Relaxed structures: amorphous Ge44Ti37Si19 oxide

A learned potential made each cell by melting and quenching, and DFT then relaxed it at 0 K.

A cell of the glass, with its volume free (Ge15O66Si6Ti12), relaxed in r2SCAN+rVV10:
99
Lattice="11.3153 0 0 0 11.3153 0 0 0 11.3153" pbc="T T T"
Ge 6.738 10.103 0.119
O 7.09 4.264 0.16
Ge 5.112 1.344 0.486
O 2.188 10.997 0.633
O 4.953 6.134 0.805
O 11.299 7.512 0.785
Ti 1.229 8.821 0.815
O 6.787 1.615 0.918
O 9.172 3.167 1.168
Ge 6.462 5.463 1.3
Ti 9.856 6.73 1.482
O 2.722 8.056 1.575
Ge 7.601 2.868 1.8
O 7.68 6.657 1.806
O 7.12 9.929 1.833
O 0.239 9.938 1.946
O 4.208 1.397 1.976
Ge 2.927 0.214 2.132
O 9.319 8.402 2.374
O 6.583 4.164 2.584
Ti 7.224 8.336 2.729
O 5.441 7.943 2.799
O 10.618 5.878 2.877
Ge 3.783 8.498 2.889
O 3.796 10.238 2.885
O 1.792 0.95 3.228
Ti 10.526 9.422 3.282
O 7.866 2.304 3.534
O 9.653 11.058 3.826
O 0.359 8.078 3.865
O 1.665 5.619 4.089
Si 0.269 6.471 4.07
O 3.188 8.025 4.488
O 7.67 8.366 4.486
Ti 8.646 0.946 4.608
O 3.108 3.208 4.65
Ti 7.135 3.94 4.598
Ge 2.242 1.679 4.746
O 8.552 4.976 4.683
O 5.776 5.124 4.777
O 0.677 2.17 5.346
O 5.141 9.912 5.253
O 7.288 0.209 5.436
Ge 2.409 4.666 5.352
O 10.93 6.233 5.536
O 2.976 0.496 5.793
Ge 4.14 8.598 5.84
O 9.915 9.108 5.84
O 9.575 1.67 6.076
Ge 9.469 5.53 6.1
Si 5.237 5.818 6.136
Ge 8.307 8.382 6.111
O 7.357 3.037 6.213
O 3.648 5.548 6.212
O 5.375 7.417 6.256
Ge 6.259 10.542 6.436
Si 11.145 1.442 6.494
O 0.11 11.17 6.476
O 1.446 4.369 6.78
O 8.52 6.807 6.849
O 9.775 4.141 7.079
Si 10.769 9.803 7.083
O 3.32 9.258 7.237
O 7.261 9.306 7.165
O 6.119 5.155 7.284
Ti 3.485 0.176 7.513
Ti 8.544 2.858 7.584
O 5.317 0.016 7.664
O 0.628 8.933 7.682
O 3.387 1.93 8.036
O 0.038 2.041 7.962
O 9.6 10.106 8.157
Ge 1.91 5.093 8.322
O 1.833 6.808 8.372
O 8.47 1.291 8.566
Ti 2.148 8.564 8.711
Si 6.45 4.727 8.796
O 2.332 10.908 8.872
O 5.766 3.266 9.009
O 8.013 4.233 8.953
O 3.425 4.599 9.076
Ge 4.069 2.979 9.232
O 0.709 4.346 9.334
Si 0.246 2.803 9.4
Ge 9.237 11.26 9.411
O 6.069 6.025 9.651
O 3.69 8.01 9.789
O 10.078 2.9 10.019
O 10.795 0.056 10.208
O 1.341 1.899 10.194
Ti 1.297 0.061 10.317
O 1.281 9.18 10.351
Ti 5.067 7.236 10.567
O 8.169 10.597 10.598
Ti 8.937 4.09 10.843
O 4.055 2.343 10.855
O 6.303 8.48 10.972
O 5.294 11.06 11.098
O 9.543 5.669 11.294

A cell of the glass, with its volume free (Ge14O66Si7Ti12), relaxed in r2SCAN+rVV10:
99
Lattice="11.4898 0 0 0 11.4898 0 0 0 11.4898" pbc="T T T"
Ti 4.454 11.294 0.071
O 0.894 10.391 0.262
O 10.311 0.315 0.599
O 4.825 1.437 0.836
O 7.786 1.841 0.849
O 1.802 7.537 0.813
Ge 11.307 4.239 0.906
O 7.933 8.945 0.902
Ti 2.133 9.349 0.86
O 10.308 5.693 1.085
Ti 9.385 1.403 1.587
Ge 6.212 2.081 1.611
O 10.508 2.877 1.581
O 1.333 4.73 1.65
O 6.087 3.816 1.808
O 3.527 10.616 1.805
Ge 1.594 6.402 2.116
Ti 8.625 9.115 2.524
Si 10.184 6.294 2.614
O 10.463 9.493 2.642
O 8.609 11.272 2.561
O 8.989 7.317 2.821
O 5.566 6.156 2.902
O 0.152 7.004 2.987
O 1.895 9.236 2.997
O 4.427 8.534 3.076
O 6.216 1.308 3.232
Si 5.874 4.594 3.215
O 2.92 6.35 3.2
Si 3.441 9.813 3.233
O 8.864 2.074 3.554
O 10.034 4.99 3.577
Si 4.354 6.996 3.579
Ge 7.741 0.672 3.795
O 7.326 9.285 3.793
Ti 0.154 9.259 3.897
O 4.568 3.994 3.962
O 7.216 4.422 4.127
Ti 8.898 3.804 4.275
O 0.283 10.954 4.585
O 3.633 10.444 4.687
O 3.609 1.578 4.868
O 4.449 6.892 5.18
O 10.911 8.333 5.31
O 7.706 0.003 5.392
Ge 4.114 3.163 5.402
Ge 7.349 9.737 5.468
Ge 3.372 0.188 5.905
O 9.449 3.434 5.906
O 2.617 3.748 6.119
Ge 0.23 0.088 6.233
O 5.852 9.435 6.268
O 8.491 8.765 6.364
O 5.458 3.408 6.524
O 0.039 1.825 6.584
Si 9.92 8.022 6.563
O 9.52 6.448 6.786
O 1.886 11.329 6.779
O 10.252 10.884 6.851
Ti 4.303 6.958 6.968
O 4.515 0.466 7.198
Ge 10.07 2.527 7.243
O 3.267 8.191 7.636
Si 2.774 4.106 7.699
O 7.829 4.129 7.727
O 3.691 5.43 7.7
O 5.968 7.279 7.806
O 10.644 8.465 7.963
O 9.02 1.505 8.146
Ge 6.213 3.612 8.123
Ti 6.245 9.345 8.106
Ti 9.006 5.432 8.227
O 7.543 10.594 8.171
O 10.364 3.855 8.43
O 1.378 4.502 8.383
Ti 9.31 11.215 8.418
O 3.344 2.828 8.505
Ge 4.37 1.406 8.682
O 5.985 2.07 8.939
O 4.731 9.802 8.891
Si 0.091 4.565 9.295
O 5.733 4.868 9.258
O 10.988 11.214 9.327
O 10.941 6.055 9.369
O 8.076 6.2 9.451
Ti 6.128 6.624 9.53
Ti 11.441 7.9 9.489
Ge 3.473 8.602 9.459
O 1.685 8.296 9.621
O 6.949 8.5 9.798
O 4.474 7.229 10.041
O 3.761 0.551 10.051
O 8.857 10.623 10.334
O 0.22 3.879 10.73
O 10.607 8.746 10.815
Ge 7.482 9.724 10.917
Ge 10.75 10.551 10.928
O 3.469 9.544 11.078
O 6.127 10.759 11.343

A cell of the glass, with its volume free (Ge15O68Si6Ti13), relaxed in r2SCAN+rVV10:
102
Lattice="11.4425 0 0 0 11.4425 0 0 0 11.4425" pbc="T T T"
O 3.923 9.356 0.081
O 0.953 10.142 0.061
Si 3.465 1.534 0.531
O 7.821 9.67 0.52
O 1.01 7.28 0.594
Ti 11.371 8.738 0.613
O 6.367 4.453 0.891
O 7.58 6.951 0.99
O 4.2 2.728 1.321
O 9.523 3.703 1.512
O 2.866 0.506 1.596
O 3.631 7.023 1.699
Ge 7.345 8.515 1.745
Ge 4.095 8.698 1.675
Ti 8.554 1.971 1.816
O 9.62 0.545 2.204
Ti 5.521 3.528 2.219
O 5.734 8.932 2.226
O 10.533 5.889 2.32
O 10.732 8.655 2.28
O 6.813 2.073 2.371
O 3.129 9.486 2.887
O 0.639 10.766 2.897
O 4.498 4.929 3.002
Ge 2.356 11.035 2.957
O 1.909 4.552 3.073
Ti 2.835 6.113 3.129
Ge 9.707 4.537 3.172
Ge 11.193 7.235 3.202
Ge 10.968 0.605 3.315
O 0.514 2.05 3.254
O 8.17 8.331 3.287
O 1.455 7.228 3.501
O 8.947 2.798 3.596
O 8.237 5.346 3.768
Ti 1.028 3.492 4.241
O 5.965 3.547 4.224
Ge 7.835 6.954 4.34
O 2.768 0.353 4.473
O 10.91 4.319 4.47
O 6.107 6.753 4.5
Ti 7.388 2.421 4.592
Ti 5.189 5.251 4.742
O 10.447 7.235 4.765
O 10.357 0.424 4.929
O 3.549 6.343 4.917
O 6.847 0.752 5.006
O 1.891 3.348 5.867
O 8.264 7.347 5.997
O 3.293 9.202 5.956
O 9.801 9.514 5.961
Si 9.789 7.919 6.067
O 0.85 10.398 6.117
Si 10.739 10.825 6.118
Ti 2.632 11.1 6.137
O 7.855 3.04 6.228
Ti 3.427 7.576 6.394
O 5.236 4.886 6.542
Ti 6.19 11.354 6.506
O 4.451 11.429 6.619
O 6.67 9.583 6.879
O 2.002 1.05 7.157
Si 2.333 2.617 7.256
O 1.923 7.222 7.28
O 10.149 0.141 7.437
O 10.473 7.374 7.41
O 3.953 2.759 7.468
O 6.94 0.887 7.84
Si 4.936 3.974 7.841
Ge 7.592 2.511 7.878
O 4.784 7.544 7.886
Ge 0.511 7.64 8.247
Ti 6.322 8.779 8.395
O 1.564 3.31 8.522
O 6.329 3.534 8.559
O 9.063 2.436 8.814
O 0.474 9.289 8.815
O 4.091 4.875 8.912
Ti 9.892 0.748 9.075
Ge 4.429 6.515 9.326
O 5.459 10.021 9.323
O 2.788 10.735 9.326
O 7.823 8.614 9.41
O 0.44 6.403 9.477
O 0.171 0.603 9.648
Ge 1.117 10.584 9.818
O 8.988 10.914 9.968
O 5.956 6.631 10.14
O 3.059 7.214 10.109
Ge 1.383 3.301 10.248
Ge 4.196 10.612 10.365
O 8.601 4.938 10.542
Si 8.639 9.445 10.55
O 11.112 3.283 10.557
Ge 1.656 6.348 10.731
O 9.987 8.614 10.907
O 2.263 2.006 10.996
O 4.566 0.723 11.062
Ge 9.511 3.575 11.117
O 2.036 4.7 11.103
Ti 7.103 5.697 11.284
O 8.659 2.061 11.4

A cell of the glass, with its volume free (Ge15O66Si6Ti12), relaxed in r2SCAN+rVV10:
99
Lattice="11.2467 0 0 0 11.2467 0 0 0 11.2467" pbc="T T T"
O 6.13 7.304 0.068
O 2.832 4.381 0.191
O 0.466 8.027 0.282
Ge 2.284 2.72 0.471
O 10.905 5.275 0.521
Ti 10.284 6.993 0.61
Ge 8.211 3.763 0.86
O 5.736 0.032 1.08
Ti 5.459 1.819 1.076
O 7.171 2.441 1.125
O 2.829 9.434 1.053
O 7.4 9.244 1.205
O 0.707 0.176 1.363
O 3.511 1.941 1.449
O 5.11 4.732 1.444
O 7.717 5.386 1.399
Ge 5.986 6.271 1.466
O 1.02 2.924 1.668
Ge 3.335 5.177 1.8
O 4.14 6.875 1.828
O 9.577 3.299 1.889
Ge 11.126 4.189 1.866
Si 6.315 10.096 2.037
O 1.811 6.161 2.274
O 9.667 6.969 2.326
Ge 3.587 8.497 2.295
O 5.114 9.199 2.622
O 9.518 10.911 2.607
Ge 11.142 0.292 2.903
O 5.339 2.039 3.091
Ge 8.366 6.099 3.142
O 6.688 6.798 3.093
O 3.069 4.068 3.16
Ti 3.495 2.285 3.422
O 6.914 10.6 3.46
O 2.735 0.601 3.589
O 11.143 4.698 3.57
O 10.789 1.815 3.669
O 2.619 8.7 3.73
O 8.372 4.506 3.869
Ti 1.047 6.166 3.93
Ge 8.438 11.237 3.928
Ti 9.401 2.977 4.124
O 0.539 10.44 4.126
O 7.984 1.688 4.223
Ge 2.269 10.345 4.346
O 11.148 7.458 4.564
O 4.7 6.623 4.769
O 8.432 6.923 4.833
Ti 5.878 1.905 4.921
O 4.082 2.465 5.165
Ti 6.427 6.961 5.24
O 2.072 6.067 5.373
O 9.109 10.606 5.392
O 5.448 0.348 5.715
O 9.876 3.11 5.825
Ti 9.992 7.106 5.862
O 3.023 10.286 5.91
O 6.569 3.125 6.034
Ge 3.661 6.115 6.088
O 6.266 8.438 6.219
O 1.35 3.353 6.525
O 6.533 5.73 6.544
O 4.003 4.512 6.602
O 10.689 5.63 6.668
Si 4.168 11.167 6.674
Ge 10.983 3.904 6.913
O 9.6 8.521 6.924
Si 9.074 10.062 6.905
Ti 3.051 2.989 7.029
Si 6.718 4.242 7.193
O 3.492 1.205 7.352
O 3.891 7.188 7.464
O 7.556 10.199 7.485
Si 6.23 9.299 7.605
O 8.241 4.259 7.755
O 4.868 10.16 7.751
O 9.953 10.942 7.951
O 5.807 3.855 8.465
O 10.644 3.345 8.55
O 3.03 3.427 8.813
Ge 8.941 3.248 8.987
O 6.198 8.365 8.971
O 8.228 1.652 9.062
Ti 4.424 7.407 9.178
Ge 9.132 0.187 9.434
Ti 4.48 3.95 9.696
O 4.507 5.808 9.84
O 2.945 8.157 9.894
O 8.169 10.15 10.078
O 1.155 10.362 10.219
O 1.58 1.664 10.55
O 8.663 4.098 10.478
O 10.328 0.755 10.581
O 4.975 2.523 10.721
O 8.931 7.493 10.757
Ti 7.482 8.565 10.752
Si 0.605 0.425 11.002
Ge 1.832 8.944 10.956

A cell of the glass, with its volume free (Ge14O66Si7Ti12), relaxed in r2SCAN+rVV10:
99
Lattice="11.2855 0 0 0 11.2855 0 0 0 11.2855" pbc="T T T"
O 8.507 7.287 0.099
O 6.327 0.298 0.223
O 1.574 10.462 0.155
O 1.559 6.409 0.65
O 6.404 5.455 0.834
O 4.724 3.162 0.952
Si 3.03 6.975 1.1
O 6.884 9.273 1.119
Ge 0.445 2.812 1.179
O 11.127 1.155 1.449
O 2.136 3.107 1.371
O 8.713 4.241 1.401
Ti 7.992 6.138 1.361
O 4.056 11.11 1.449
Si 7.117 10.826 1.521
Ge 1.628 9.655 1.699
O 8.718 11.025 1.68
Ge 5.161 4.632 1.761
O 0 8.917 1.795
O 3.908 5.887 1.904
O 2.808 8.361 1.939
O 9.748 6.448 2.397
Ge 9.788 0.824 2.522
O 11.022 3.661 2.586
O 6.424 0.091 2.87
Si 9.429 3.733 2.86
Ge 10.889 7.66 2.928
Ge 4.675 0.236 3.041
O 8.847 2.221 2.997
O 7.277 6.742 2.969
O 1.858 10.753 3.007
O 5.887 4.042 3.282
O 4.107 1.819 3.485
O 0.925 6.951 3.813
O 10.381 0.19 4.064
O 8.948 4.654 4.079
Ti 8.556 6.466 4.153
O 9.687 8.168 4.229
O 4.195 10.317 4.174
Ge 4.995 3.011 4.433
Ti 2.426 10.322 4.719
O 0.701 9.4 4.869
O 3.863 4.181 5.061
Ge 0.1 0.865 5.339
O 1.814 0.607 5.492
Ti 1.43 7.519 5.503
O 5.713 2.052 5.722
O 11.061 2.552 5.728
O 7.951 6.742 5.825
O 2.858 8.732 5.763
Ti 10.39 9.089 5.773
O 4.834 6.989 5.921
Ge 3.886 5.563 6.123
O 2.176 5.999 6.097
O 11.183 7.684 6.55
O 10.745 11.013 6.618
Ti 4.58 8.68 6.82
O 4.591 10.602 6.767
O 8.925 9.247 6.868
Ge 7.853 7.892 7.13
Ti 5.108 0.979 7.151
Ti 0.125 3.372 7.325
O 6.339 8.663 7.321
O 4.159 4.924 7.742
O 3.646 1.761 7.798
O 10.202 4.622 7.761
O 1.829 3.585 7.949
O 0.178 1.73 8.244
Ge 10.358 0.307 8.263
O 8.803 0.992 8.334
O 3.892 8.289 8.448
O 8.402 7.019 8.564
O 6.172 0.898 8.667
Si 2.906 4.639 8.706
Ti 2.153 1.476 8.802
O 1.934 10.956 8.862
Ge 9.421 5.669 8.982
O 1.986 5.939 8.953
O 10.792 10.606 9.618
Ti 7.589 0.641 9.698
O 1.116 8.539 9.738
O 8.417 4.58 9.925
Si 4.483 8.404 9.949
Si 1.05 10.123 9.945
O 7.992 10.152 9.939
O 10.672 6.25 10.019
O 6.018 7.904 10.028
O 3.448 4.091 10.102
Ti 1.068 6.802 10.209
O 1.735 2.11 10.389
O 4.455 9.966 10.408
O 4.014 1.287 10.529
Ti 7.46 8.637 10.78
O 8.292 1.912 10.918
O 3.634 7.441 10.934
Ge 9.054 3.435 11.073
O 10.806 3.414 11.06
Si 4.685 0.026 11.259
Ge 3.262 2.783 11.283

A cell of the glass, with its volume free (Ge15O68Si6Ti13), relaxed in r2SCAN+rVV10:
102
Lattice="11.4557 0 0 0 11.4557 0 0 0 11.4557" pbc="T T T"
O 9.67 5.514 0.017
O 3.266 6.5 0.126
Ge 1.819 10.264 0.227
O 8.118 0.435 0.278
Ti 1.952 5.318 0.493
O 3.873 1.924 0.617
Si 8.812 6.684 0.74
Ge 7.994 2.06 0.878
O 5.668 4.755 0.855
O 0.64 9.182 0.924
Ge 10.364 9.378 0.966
O 0.482 6.107 1.226
O 2.174 0.057 1.373
O 9.799 7.78 1.452
Si 3.336 1.063 1.875
O 6.591 2.021 1.911
O 9.403 2.41 1.85
O 8.09 5.777 1.867
O 2.387 4.547 2.161
O 9.903 10.522 2.186
Ge 6.426 5.461 2.261
O 5.75 7.071 2.36
O 4.62 0.264 2.451
Si 6.044 0.866 2.927
Ti 11.22 5.893 2.876
O 7.05 11.065 3.001
O 2.751 2.023 3.055
O 11.353 4.08 3.074
O 3.958 8.891 3.166
Ti 1.694 3.506 3.404
Ge 8.695 10.703 3.443
Ti 10.061 2.269 3.553
Si 4.901 7.622 3.603
O 6.303 4.535 3.729
O 9.741 6.503 3.848
O 0.391 1.867 4.045
O 0.956 6.652 3.98
O 3.889 6.421 4.077
O 2.216 10.851 4.054
O 9.314 0.707 4.192
O 8.37 9.126 4.168
O 5.819 1.655 4.329
Si 3.321 9.75 4.399
Ge 9.663 8.033 4.619
O 9.294 3.418 4.679
O 11 9.149 4.756
O 5.821 8.01 4.878
Ti 1.393 0.688 5.048
Ti 5.976 3.292 5.039
O 2.107 4.419 5.03
Ti 2.413 6.603 5.039
O 4.527 10.446 5.245
O 2.655 8.578 5.383
O 2.433 1.783 6.086
O 4.545 3.717 6.066
Ti 5.635 9.321 6.14
O 0.423 11.218 6.204
O 7.156 3.038 6.365
Ge 8.837 3.435 6.361
O 9.629 7.73 6.401
Ti 2.847 3.489 6.468
Ti 11.117 9.573 6.572
O 7.138 10.159 6.714
O 2.7 6.551 6.847
O 8.832 5.095 6.856
O 9.785 2.27 7.229
O 0.178 5.626 7.257
Ge 9.996 6.282 7.315
O 0.794 8.45 7.358
O 4.562 8.695 7.419
Ti 2.707 8.69 7.47
O 9.769 10.002 7.737
O 2.489 10.449 7.944
O 2.41 4.229 8.124
Ge 8.092 9.695 8.088
Ti 1.685 5.865 8.281
O 0.7 1.53 8.36
O 7.535 8.044 8.435
Ge 10.572 2.109 8.781
Ge 1.851 0.316 8.913
O 9.792 6.534 9.029
O 2.664 7.576 9.093
O 3.198 1.325 9.337
O 7.737 10.733 9.442
O 10.526 3.663 9.565
O 6.857 5.533 9.673
O 9.8 0.986 9.836
O 5.014 3.511 9.935
Ge 6.872 7.274 9.855
Ge 10.606 5.333 10.037
O 0.852 5.806 10.054
O 5.321 7.97 10.192
O 1.074 11.02 10.295
Ti 3.499 2.687 10.499
Si 8.884 11.267 10.456
Ge 3.639 7.849 10.553
Ge 6.337 4.255 10.763
O 9.763 9.963 10.9
O 7.716 3.195 11.028
O 2.132 3.747 11.009
O 7.834 7.576 11.281
O 3.272 9.403 11.254
